Relaxed structures from a DFT study of an O vacancy near the interface of Al2O3 on 4H-SiC(0001)

They can include metastable forms and reference structures, such as a clean host or a free molecule. Learned potentials proposed many of the starting structures, and made any amorphous part.

A periodic cell (Al50C75H4O80Si75, charge -2), relaxed in r2SCAN:
284
Lattice="11.0974 0 0 -0.4268 11.0892 0 0.2194 0.2714 24.2736" pbc="T T T"
C 0.06 0.08 0.026
C 8.175 0.774 0.126
C 10.335 3.086 0.185
C 7.312 3.722 0.232
C 4.291 4.428 0.168
C 6.496 6.649 0.192
C 0.461 8.19 0.174
C 5.602 9.593 0.246
C 5.185 1.482 0.298
C 2.236 2.299 0.346
C 3.479 7.504 0.296
C 8.674 8.889 0.313
C 2.652 10.331 0.261
C 1.309 5.229 0.386
C 9.47 5.964 0.427
Si 0.457 1.773 0.742
Si 6.495 0.235 0.806
Si 8.618 2.501 0.769
Si 5.601 3.235 0.828
Si 4.76 6.173 0.758
Si 6.899 8.386 0.824
Si 0.9 9.933 0.761
Si 9.069 10.685 0.769
Si 3.486 0.946 0.874
Si 7.735 5.434 0.883
Si 1.736 7.007 0.851
Si 2.647 4.016 0.983
Si 10.718 4.721 1.042
Si 9.934 7.686 0.981
Si 3.927 9.194 0.972
C 6.477 0.279 2.733
C 0.498 1.774 2.707
C 8.612 2.503 2.716
C 5.607 3.244 2.744
C 4.752 6.202 2.712
C 6.915 8.408 2.743
C 0.902 9.911 2.724
C 9.04 10.652 2.717
C 3.481 1.024 2.775
C 2.627 4.003 2.835
C 7.739 5.454 2.782
C 1.769 6.956 2.768
C 9.902 7.683 2.842
C 3.918 9.169 2.839
C 10.727 4.722 2.877
Si 1.762 0.534 3.363
Si 9.888 1.279 3.356
Si 6.902 2.007 3.35
Si 3.914 2.747 3.4
Si 0.917 3.474 3.419
Si 9.005 4.215 3.415
Si 6.025 4.971 3.378
Si 3.059 5.739 3.4
Si 0.079 6.46 3.448
Si 8.177 7.183 3.403
Si 5.199 7.922 3.382
Si 2.188 8.69 3.39
Si 10.312 9.432 3.387
Si 7.336 10.146 3.355
Si 4.347 10.893 3.406
C 1.766 0.539 5.282
C 9.88 1.285 5.278
C 6.892 2.015 5.271
C 3.909 2.757 5.302
C 0.919 3.486 5.314
C 9.015 4.229 5.312
C 6.029 4.978 5.288
C 3.054 5.726 5.305
C 0.07 6.453 5.333
C 8.171 7.19 5.304
C 5.19 7.925 5.294
C 2.189 8.675 5.301
C 10.305 9.422 5.295
C 7.322 10.146 5.274
C 4.335 10.895 5.304
Si 6.469 0.289 5.904
Si 3.473 1.032 5.911
Si 0.489 1.763 5.917
Si 8.591 2.505 5.913
Si 5.619 3.251 5.908
Si 2.628 3.992 5.919
Si 10.731 4.723 5.93
Si 7.738 5.468 5.92
Si 4.76 6.21 5.926
Si 1.774 6.952 5.937
Si 9.879 7.696 5.92
Si 6.892 8.426 5.917
Si 3.905 9.165 5.914
Si 0.914 9.906 5.916
Si 9.023 10.649 5.905
C 6.456 0.288 7.799
C 3.47 1.036 7.805
C 0.489 1.766 7.813
C 8.581 2.509 7.814
C 5.619 3.259 7.807
C 2.624 3.993 7.817
C 10.727 4.726 7.823
C 7.744 5.476 7.811
C 4.757 6.212 7.823
C 1.77 6.942 7.83
C 9.875 7.698 7.807
C 6.883 8.428 7.814
C 3.898 9.166 7.82
C 0.916 9.898 7.813
C 9.017 10.651 7.802
Si 8.15 0.779 8.437
Si 5.184 1.53 8.422
Si 2.199 2.267 8.442
Si 10.292 2.992 8.434
Si 4.334 4.485 8.442
Si 9.449 5.979 8.446
Si 8.588 8.925 8.442
Si 2.618 10.405 8.448
Si 10.731 11.125 8.434
Si 7.319 3.766 8.458
Si 1.339 5.216 8.457
Si 6.468 6.701 8.459
Si 3.474 7.443 8.459
Si 0.483 8.171 8.451
Si 5.605 9.656 8.46
C 8.124 0.775 10.337
C 5.179 1.545 10.299
C 10.275 2.981 10.32
C 4.331 4.482 10.343
C 9.461 5.997 10.325
C 6.47 6.699 10.349
C 8.579 8.933 10.326
C 10.731 11.113 10.325
C 2.201 2.276 10.358
C 7.324 3.789 10.385
C 1.331 5.201 10.37
C 3.461 7.441 10.363
C 0.486 8.159 10.352
C 5.591 9.653 10.374
C 2.615 10.418 10.357
Si 0.479 1.758 10.909
Si 8.559 2.493 10.907
Si 5.62 3.259 10.938
Si 9.001 10.651 10.921
Si 6.409 0.295 10.987
Si 3.49 1.059 10.96
Si 2.626 3.999 10.956
Si 10.691 4.72 10.951
Si 7.789 5.538 11.046
Si 4.767 6.214 10.954
Si 1.755 6.917 10.976
Si 9.861 7.72 10.978
Si 6.878 8.419 11.006
Si 3.883 9.166 10.97
Si 0.913 9.879 10.958
H 0.501 1.72 12.385
H 4.737 6.183 12.446
O 10.57 4.655 12.535
O 6.187 0.37 12.622
O 3.624 1.15 12.636
O 8.436 2.413 12.569
O 5.591 3.18 12.612
O 2.766 4.019 12.639
O 1.831 6.875 12.641
O 9.743 7.901 12.634
O 6.908 8.287 12.605
O 3.766 9.267 12.623
O 0.901 9.688 12.6
O 9.067 10.734 12.559
O 7.999 5.71 12.679
Al 4.257 10.843 13.512
Al 3.979 2.89 13.584
Al 8.095 7.434 13.593
Al 9.344 4.125 13.685
Al 2.017 8.506 13.687
Al 10.146 9.437 13.725
Al 9.551 1.057 13.772
Al 6.889 2.333 13.753
Al 2.545 5.437 13.951
O 10.309 2.635 14.171
O 10.479 11.132 14.421
O 7.945 1.024 14.63
O 7.713 3.769 14.57
O 8.675 8.898 14.647
O 2.717 10.164 14.606
O 5.09 1.916 14.651
O 3.908 4.385 14.75
O 2.887 7.105 14.733
O 0.474 8.776 14.779
O 2.026 1.717 14.864
Al 1.099 11.081 14.887
O 1.239 4.585 14.96
Al 0.695 2.836 15.087
O 9.728 5.261 15.058
O 5.171 10.441 15.142
O 7.559 6.828 15.263
Al 7.853 5.131 15.73
Al 6.675 11.189 15.833
Al 0.107 5.533 15.979
Al 3.837 9.636 16.094
Al 4.696 1.409 16.294
Al 8.086 8.394 16.277
Al 4.41 4.407 16.447
Al 2.872 7.201 16.501
O 0.993 6.908 16.615
Al 0.4 8.637 16.609
O 0.598 10.701 16.628
O 10.993 2.442 16.677
O 6.203 4.358 16.718
O 4.543 8.058 16.825
O 6.354 1.381 16.907
O 2.31 8.91 16.867
O 7.399 10.051 16.949
O 3.444 11.136 17.027
O 9.71 8.474 17.111
O 4.011 2.797 17.19
O 8.774 5.067 17.305
O 3.236 5.562 17.259
Al 0.238 0.966 17.565
O 0.267 4.766 17.629
Al 6.847 2.935 17.676
Al 9.954 3.609 17.753
O 7.21 7.525 17.807
Al 1.917 10.48 17.904
O 8.509 2.581 17.996
O 1.828 1.123 18.416
Al 1.821 5.244 18.39
Al 8.48 6.421 18.396
Al 5.421 7.842 18.398
O 10.068 0.268 18.523
O 0.592 9.018 18.623
Al 3.233 2.159 18.661
Al 7.221 10.346 18.766
Al 9.935 8.885 18.895
O 5.623 9.605 18.997
O 2.286 3.629 19.179
O 10.447 2.839 19.332
O 6.168 3.385 19.329
O 9.764 7.147 19.368
O 2.604 10.068 19.446
O 4.562 1.139 19.543
Al 9.201 1.491 19.501
O 5.473 6.274 19.483
O 7.432 0.849 19.631
O 1.664 6.499 19.64
O 3.78 7.979 19.629
Al 1.98 8.37 19.739
O 8.411 9.411 19.696
O 8.15 5.381 19.788
Al 4.244 10.378 19.836
Al 6.5 4.984 20.003
Al 0.839 3.139 20.128
Al 5.926 2.005 20.446
Al 4.413 6.907 20.839
Al 9.376 6.237 20.923
O 0.593 4.509 21.134
O 1.187 1.849 21.198
O 10.486 9.733 21.319
O 9.68 1.046 21.361
O 4.364 2.682 21.49
Al 1.469 6.111 21.455
Al 8.611 9.23 21.51
O 3.403 5.619 21.592
O 8.225 7.404 21.63
O 1.762 8.362 21.569
O 4.335 10.27 21.619
O 5.67 7.815 21.741
O 7.174 2.301 21.817
O 6.444 5.074 21.818
O 10.859 6.84 21.769
Al 2.828 1.617 21.894
Al 0.308 0.344 21.974
O 7.19 10.274 22.001
O 1.79 11.053 22.046
O 9.201 4.678 22.051
Al 8.226 0.868 22.39
Al 6.847 6.772 22.51
Al 0.057 8.46 22.484
Al 7.651 3.907 22.558
Al 3.932 4.162 22.577
Al 5.62 9.464 22.566
Al 2.804 9.704 22.608
Al 10.846 4.323 22.716
O 2.67 2.854 23.166
O 1.25 5.34 23.223
O 3.733 8.238 23.18
O 9.308 9.025 23.196
H 5.392 1.745 23.475
H 9.727 6.306 23.614

A periodic cell (Al50C75H4O80Si75), relaxed in r2SCAN:
284
Lattice="11.0974 0 0 -0.4268 11.0892 0 0.2194 0.2714 24.2736" pbc="T T T"
C 8.138 0.805 0.134
C 10.299 3.085 0.201
C 7.29 3.75 0.221
C 4.271 4.443 0.18
C 6.484 6.664 0.221
C 0.406 8.196 0.192
C 5.573 9.629 0.189
C 5.152 1.514 0.311
C 3.422 7.504 0.26
C 8.629 8.888 0.328
C 2.557 10.468 0.254
C 2.2 2.34 0.364
C 1.275 5.237 0.371
C 9.443 5.973 0.429
Si 6.462 0.264 0.816
Si 0.427 1.799 0.765
Si 8.581 2.525 0.788
Si 5.587 3.269 0.845
Si 4.736 6.19 0.762
Si 6.863 8.399 0.844
Si 0.805 9.93 0.762
Si 9.015 10.692 0.763
Si 7.715 5.451 0.907
Si 1.686 7.017 0.852
Si 3.901 9.203 0.883
Si 3.467 1.067 0.971
Si 2.621 4.056 0.994
Si 10.688 4.735 1.046
Si 9.89 7.691 1.006
C 6.449 0.296 2.727
C 0.471 1.786 2.704
C 8.582 2.522 2.717
C 5.585 3.267 2.749
C 4.722 6.224 2.703
C 6.873 8.433 2.743
C 0.876 9.936 2.699
C 9.012 10.666 2.699
C 3.455 1.052 2.812
C 2.602 4.023 2.837
C 7.716 5.47 2.791
C 1.734 6.967 2.759
C 3.867 9.203 2.76
C 10.702 4.735 2.874
C 9.87 7.695 2.853
Si 1.728 0.552 3.377
Si 9.857 1.295 3.357
Si 6.877 2.027 3.361
Si 3.895 2.785 3.424
Si 0.892 3.493 3.425
Si 8.981 4.232 3.427
Si 6.001 4.995 3.387
Si 3.031 5.759 3.405
Si 8.143 7.201 3.413
Si 5.158 7.946 3.366
Si 2.154 8.702 3.371
Si 10.282 9.444 3.387
Si 7.307 10.164 3.358
Si 4.324 10.906 3.404
Si 0.049 6.471 3.456
C 1.745 0.553 5.277
C 9.86 1.299 5.269
C 6.87 2.03 5.27
C 3.89 2.776 5.308
C 0.899 3.5 5.31
C 8.995 4.244 5.313
C 6.007 4.996 5.286
C 3.031 5.742 5.3
C 0.049 6.467 5.33
C 8.145 7.208 5.302
C 5.157 7.948 5.273
C 2.169 8.693 5.277
C 10.287 9.44 5.284
C 7.303 10.164 5.266
C 4.313 10.905 5.292
Si 6.449 0.303 5.904
Si 3.454 1.046 5.912
Si 0.469 1.779 5.917
Si 8.571 2.519 5.915
Si 5.601 3.269 5.915
Si 2.607 4.009 5.924
Si 10.712 4.736 5.933
Si 7.717 5.484 5.922
Si 4.737 6.23 5.923
Si 1.754 6.968 5.932
Si 9.857 7.711 5.917
Si 6.865 8.444 5.911
Si 3.88 9.18 5.913
Si 0.895 9.92 5.913
Si 9.004 10.665 5.903
C 6.44 0.299 7.794
C 3.457 1.049 7.799
C 0.476 1.779 7.805
C 8.568 2.52 7.807
C 5.606 3.272 7.805
C 2.61 4.007 7.814
C 10.716 4.737 7.817
C 7.73 5.489 7.804
C 4.742 6.228 7.814
C 1.757 6.957 7.82
C 9.861 7.712 7.797
C 6.864 8.443 7.803
C 3.881 9.18 7.812
C 0.904 9.911 7.802
C 9.002 10.664 7.792
Si 8.135 0.791 8.432
Si 5.171 1.543 8.421
Si 2.186 2.281 8.439
Si 10.28 3.004 8.427
Si 4.322 4.5 8.438
Si 9.437 5.99 8.436
Si 0.471 8.183 8.441
Si 8.573 8.937 8.431
Si 2.605 10.419 8.444
Si 10.718 11.138 8.423
Si 7.309 3.779 8.452
Si 1.327 5.23 8.452
Si 6.455 6.714 8.453
Si 3.461 7.457 8.454
Si 5.589 9.668 8.457
C 8.115 0.783 10.332
C 5.172 1.556 10.297
C 10.269 2.99 10.309
C 4.325 4.494 10.337
C 9.456 6.004 10.309
C 6.464 6.709 10.341
C 0.484 8.17 10.337
C 8.571 8.942 10.31
C 10.724 11.124 10.308
C 2.194 2.287 10.355
C 7.321 3.798 10.373
C 1.329 5.213 10.362
C 3.454 7.452 10.358
C 5.581 9.662 10.373
C 2.608 10.432 10.353
Si 0.471 1.767 10.899
Si 8.556 2.503 10.894
Si 5.619 3.271 10.923
Si 10.69 4.73 10.934
Si 4.762 6.225 10.949
Si 9.859 7.727 10.948
Si 0.904 9.892 10.94
Si 8.996 10.659 10.902
Si 6.401 0.302 10.984
Si 3.483 1.073 10.959
Si 2.622 4.01 10.951
Si 7.786 5.545 11.03
Si 1.75 6.927 10.97
Si 6.873 8.428 10.997
Si 3.872 9.175 10.964
H 0.492 1.718 12.375
H 4.733 6.196 12.441
O 10.588 4.658 12.518
O 9.082 10.737 12.54
O 6.181 0.369 12.625
O 3.625 1.167 12.641
O 8.446 2.425 12.559
O 5.61 3.195 12.598
O 2.777 4.028 12.635
O 1.845 6.887 12.64
O 9.758 7.9 12.602
O 6.916 8.294 12.598
O 3.741 9.276 12.627
O 0.891 9.703 12.583
O 8.006 5.71 12.663
Al 8.125 7.428 13.546
Al 4.242 10.864 13.505
Al 4.02 2.917 13.563
Al 6.903 2.335 13.739
Al 9.365 4.107 13.652
Al 2.053 8.517 13.655
Al 10.174 9.451 13.66
Al 9.565 1.053 13.754
Al 2.553 5.436 13.943
O 10.325 2.628 14.154
O 10.474 11.126 14.422
O 7.962 1.019 14.616
O 5.131 1.941 14.641
O 7.734 3.76 14.565
O 8.721 8.893 14.601
O 2.725 10.167 14.627
O 3.931 4.397 14.74
O 2.904 7.103 14.746
O 0.505 8.805 14.742
O 2.02 1.679 14.912
Al 1.081 11.06 14.904
O 1.262 4.556 14.972
O 9.759 5.262 15.017
Al 0.7 2.806 15.083
O 7.6 6.825 15.233
O 5.148 10.495 15.193
Al 7.93 5.13 15.679
Al 6.71 11.182 15.82
Al 0.123 5.496 15.981
Al 3.809 9.643 16.111
Al 8.154 8.37 16.197
Al 4.756 1.373 16.262
Al 4.429 4.388 16.431
Al 2.846 7.164 16.511
Al 0.407 8.625 16.525
O 0.972 6.902 16.594
O 10.945 2.394 16.663
O 0.546 10.675 16.669
O 6.22 4.386 16.757
O 6.419 1.394 16.925
O 4.523 8.053 16.91
O 2.285 8.895 16.878
O 7.421 9.993 16.898
O 4.035 2.765 17.145
O 9.753 8.435 17.069
O 3.428 11.154 17.058
O 8.872 5.005 17.251
O 3.242 5.525 17.284
Al 0.14 0.937 17.615
Al 6.847 2.974 17.718
O 0.339 4.715 17.65
O 7.332 7.445 17.741
Al 10.04 3.561 17.782
Al 1.879 10.455 17.914
O 8.505 2.707 18.208
Al 8.547 6.309 18.347
Al 5.674 7.836 18.265
Al 1.885 5.122 18.447
O 9.827 0.27 18.457
O 1.772 1.083 18.48
Al 3.269 2.068 18.582
O 0.566 9.042 18.714
Al 7.393 10.385 18.712
Al 9.932 8.731 18.833
O 5.732 9.534 18.944
O 2.373 3.507 19.246
O 10.646 2.622 19.284
O 9.84 7.016 19.309
O 6.096 3.445 19.359
O 2.724 10.005 19.366
O 4.605 1.154 19.489
Al 9.154 1.556 19.525
O 5.393 6.468 19.534
O 7.417 0.835 19.668
O 1.733 6.431 19.684
O 8.462 9.315 19.671
Al 4.377 10.424 19.681
O 8.093 5.378 19.758
Al 1.862 8.374 19.825
Al 6.419 5.08 19.976
Al 1.016 2.772 20.194
Al 5.928 2.022 20.45
O 3.529 8.174 20.51
Al 9.41 6.199 20.892
Al 4.471 6.906 21.097
O 0.674 4.185 21.19
O 1.449 1.382 21.304
O 9.681 1.259 21.415
Al 1.499 5.822 21.43
O 1.451 8.823 21.527
Al 8.618 9.207 21.499
O 10.333 9.869 21.474
O 4.547 10.353 21.465
O 4.448 2.573 21.593
O 3.433 5.493 21.605
O 8.274 7.375 21.559
O 10.961 6.794 21.701
O 7.177 2.364 21.808
O 6.42 5.164 21.807
O 5.773 7.908 21.868
O 9.217 4.674 22.01
Al 3.064 9.312 22.007
O 7.323 10.368 21.982
Al 11.149 0.405 22.122
Al 3.063 1.465 22.14
Al 8.213 0.977 22.413
Al 7.628 3.967 22.539
Al -0.005 8.465 22.529
Al 5.797 9.611 22.5
Al 3.969 4.094 22.618
Al 6.94 6.821 22.561
Al 10.822 4.236 22.727
O 2.69 10.945 22.993
O 3.564 8.028 23.096
O 2.665 2.843 23.18
O 1.218 5.278 23.214
O 9.196 8.833 23.229
H 5.368 1.779 23.49
H 9.71 6.307 23.616
C 0.238 0.376 24.267

A periodic cell (Al50C75H4O80Si75), relaxed in r2SCAN:
284
Lattice="11.0974 0 0 -0.4268 11.0892 0 0.2194 0.2714 24.2736" pbc="T T T"
C 8.156 0.797 0.131
C 0.044 0.101 0.195
C 10.307 3.081 0.24
C 7.292 3.741 0.221
C 4.258 4.432 0.175
C 6.476 6.655 0.222
C 0.423 8.2 0.193
C 8.672 8.914 0.247
C 5.575 9.627 0.178
C 5.155 1.512 0.308
C 3.418 7.502 0.262
C 2.558 10.47 0.268
C 2.182 2.335 0.377
C 1.275 5.243 0.403
C 9.445 5.971 0.428
Si 6.474 0.266 0.808
Si 0.423 1.765 0.817
Si 8.592 2.517 0.796
Si 5.586 3.263 0.843
Si 4.726 6.184 0.763
Si 6.89 8.405 0.791
Si 0.797 9.95 0.807
Si 9.065 10.706 0.785
Si 7.717 5.444 0.905
Si 1.685 7.023 0.871
Si 3.902 9.205 0.883
Si 3.466 1.069 0.966
Si 2.611 4.047 1.007
Si 9.905 7.697 0.98
Si 10.689 4.732 1.071
C 6.453 0.295 2.724
C 8.585 2.52 2.727
C 5.587 3.266 2.749
C 4.723 6.223 2.701
C 6.894 8.436 2.709
C 0.899 9.922 2.745
C 9.005 10.663 2.729
C 3.457 1.056 2.813
C 0.478 1.805 2.757
C 2.604 4.023 2.849
C 7.72 5.469 2.789
C 1.74 6.971 2.775
C 9.87 7.705 2.836
C 3.875 9.202 2.76
C 10.704 4.742 2.895
Si 5.173 7.949 3.348
Si 1.731 0.553 3.394
Si 9.864 1.293 3.374
Si 6.881 2.025 3.362
Si 3.897 2.784 3.429
Si 8.984 4.231 3.434
Si 6.006 4.994 3.385
Si 3.033 5.759 3.411
Si 8.151 7.204 3.402
Si 2.165 8.701 3.393
Si 10.288 9.45 3.396
Si 7.314 10.164 3.361
Si 4.329 10.909 3.4
Si 0.894 3.498 3.452
Si 0.049 6.481 3.459
C 1.751 0.555 5.296
C 9.862 1.301 5.287
C 6.874 2.03 5.274
C 3.894 2.777 5.314
C 0.904 3.51 5.334
C 8.998 4.246 5.321
C 6.012 4.998 5.287
C 3.037 5.744 5.308
C 0.051 6.475 5.337
C 8.151 7.211 5.299
C 5.169 7.95 5.265
C 2.181 8.69 5.297
C 10.291 9.44 5.296
C 7.302 10.162 5.273
C 4.318 10.907 5.292
Si 6.453 0.303 5.906
Si 3.459 1.047 5.917
Si 0.473 1.782 5.927
Si 8.575 2.52 5.921
Si 5.606 3.27 5.915
Si 2.612 4.013 5.933
Si 10.714 4.743 5.942
Si 7.722 5.488 5.923
Si 4.744 6.233 5.92
Si 1.759 6.97 5.94
Si 9.861 7.715 5.924
Si 6.872 8.445 5.913
Si 3.891 9.181 5.914
Si 0.902 9.92 5.921
Si 9.007 10.665 5.909
C 6.446 0.302 7.798
C 3.464 1.05 7.805
C 0.48 1.781 7.816
C 8.573 2.524 7.816
C 5.612 3.276 7.808
C 2.616 4.01 7.824
C 10.717 4.743 7.828
C 7.735 5.494 7.811
C 4.749 6.232 7.816
C 1.76 6.958 7.83
C 9.864 7.713 7.808
C 6.87 8.443 7.809
C 3.89 9.182 7.817
C 0.908 9.911 7.813
C 9.007 10.664 7.802
Si 8.142 0.794 8.434
Si 5.177 1.546 8.42
Si 2.191 2.282 8.442
Si 10.286 3.008 8.433
Si 4.329 4.503 8.438
Si 9.441 5.994 8.447
Si 8.577 8.939 8.439
Si 2.61 10.42 8.447
Si 10.723 11.139 8.432
Si 7.315 3.783 8.454
Si 1.33 5.232 8.458
Si 6.459 6.717 8.458
Si 3.466 7.458 8.454
Si 0.474 8.187 8.451
Si 5.597 9.671 8.459
C 8.125 0.788 10.336
C 5.178 1.56 10.296
C 10.276 2.995 10.317
C 4.332 4.496 10.339
C 9.46 6.008 10.326
C 8.575 8.943 10.323
C 10.729 11.125 10.321
C 2.199 2.288 10.358
C 7.328 3.802 10.379
C 1.331 5.214 10.371
C 6.468 6.712 10.351
C 3.459 7.453 10.359
C 0.486 8.174 10.354
C 5.589 9.667 10.376
C 2.612 10.432 10.357
Si 0.476 1.77 10.904
Si 8.565 2.507 10.895
Si 5.626 3.274 10.92
Si 2.628 4.01 10.945
Si 10.693 4.732 10.948
Si 9.002 10.66 10.91
Si 6.412 0.311 10.977
Si 3.489 1.073 10.954
Si 7.788 5.549 11.041
Si 4.765 6.228 10.951
Si 1.754 6.929 10.969
Si 9.861 7.73 10.967
Si 6.877 8.431 11.007
Si 3.88 9.177 10.959
Si 0.91 9.896 10.954
H 0.496 1.724 12.383
H 4.727 6.197 12.445
O 10.586 4.655 12.535
O 6.203 0.398 12.62
O 3.631 1.166 12.635
O 8.463 2.433 12.565
O 5.62 3.195 12.598
O 2.785 4.021 12.632
O 1.839 6.885 12.639
O 9.756 7.904 12.628
O 6.918 8.298 12.609
O 3.759 9.273 12.617
O 0.9 9.711 12.608
O 9.085 10.735 12.55
O 8.004 5.711 12.678
Al 4.034 2.909 13.543
Al 4.268 10.858 13.491
Al 8.114 7.426 13.564
Al 6.912 2.318 13.721
Al 9.359 4.097 13.663
Al 2.055 8.511 13.658
Al 10.155 9.446 13.691
Al 9.569 1.052 13.757
Al 2.565 5.428 13.921
O 10.326 2.623 14.182
O 10.455 11.119 14.45
O 7.969 1.019 14.612
O 5.111 1.902 14.625
O 7.727 3.75 14.575
O 8.707 8.894 14.636
O 2.75 10.147 14.612
O 3.943 4.387 14.733
O 2.907 7.094 14.724
O 0.512 8.839 14.792
O 2.007 1.628 14.94
Al 1.077 10.991 14.867
O 1.277 4.543 14.957
Al 0.715 2.79 15.082
O 9.757 5.234 15.053
O 5.21 10.405 15.113
O 7.611 6.816 15.253
Al 7.917 5.117 15.701
Al 6.697 11.172 15.789
Al 0.147 5.502 15.951
Al 3.875 9.592 16.042
Al 8.155 8.365 16.236
Al 4.729 1.4 16.256
Al 4.438 4.41 16.42
Al 2.853 7.165 16.481
O 0.989 6.903 16.59
Al 0.399 8.627 16.62
O 10.971 2.394 16.699
O 0.588 10.659 16.67
O 6.224 4.384 16.755
O 4.551 7.986 16.833
O 6.391 1.382 16.881
O 2.342 8.889 16.866
O 7.414 10.032 16.929
O 3.536 11.095 17.009
O 9.721 8.452 17.15
O 4.061 2.796 17.159
O 8.833 5.002 17.298
O 3.247 5.541 17.272
Al 0.352 0.973 17.579
O 0.334 4.737 17.613
Al 6.837 2.939 17.685
O 7.282 7.426 17.746
Al 10.021 3.601 17.758
Al 2.011 10.475 17.815
O 8.525 2.589 18.041
Al 5.61 7.751 18.24
O 1.943 1.134 18.346
Al 1.86 5.198 18.416
Al 8.532 6.336 18.379
Al 3.322 2.177 18.637
O 0.573 8.957 18.637
Al 7.123 10.285 18.707
O 10.437 0.363 18.936
O 5.553 9.461 18.918
Al 9.928 8.769 18.977
O 2.347 3.585 19.227
O 10.514 2.86 19.359
O 6.116 3.422 19.356
O 9.802 7.033 19.374
O 2.648 10.044 19.37
O 7.423 0.791 19.531
O 4.614 1.161 19.485
Al 9.097 1.609 19.469
O 5.333 6.439 19.543
O 8.278 9.299 19.566
O 1.707 6.452 19.699
Al 4.292 10.429 19.707
O 8.064 5.399 19.787
Al 1.818 8.397 19.827
Al 6.397 5.07 19.987
Al 0.959 2.927 20.155
Al 5.868 2.042 20.497
O 3.457 8.189 20.541
Al 10.612 11.305 20.729
Al 9.409 6.194 20.942
O 10.236 9.584 20.938
O 1.401 1.355 21.016
Al 4.413 6.919 21.111
O 9.607 1.158 21.233
O 0.69 4.226 21.249
Al 8.521 9.152 21.417
Al 1.49 5.851 21.469
O 1.394 8.995 21.514
O 4.521 10.346 21.466
O 4.359 2.561 21.581
O 3.403 5.494 21.617
O 10.979 6.83 21.723
O 8.262 7.358 21.652
O 7.192 2.317 21.781
O 6.408 5.123 21.812
O 5.748 7.89 21.856
O 7.282 10.345 21.94
O 9.232 4.656 22.024
Al 2.891 1.446 22.123
Al 3.023 9.347 22.052
Al 8.278 0.921 22.419
Al 7.635 3.933 22.543
Al -0.016 8.516 22.528
Al 5.768 9.603 22.501
Al 3.901 4.074 22.63
Al 6.883 6.775 22.576
Al 10.835 4.221 22.782
O 2.676 10.968 22.995
O 3.528 8.02 23.09
O 9.348 9.104 23.098
O 2.555 2.835 23.159
O 1.215 5.298 23.248
H 5.353 1.77 23.488
H 9.721 6.29 23.614
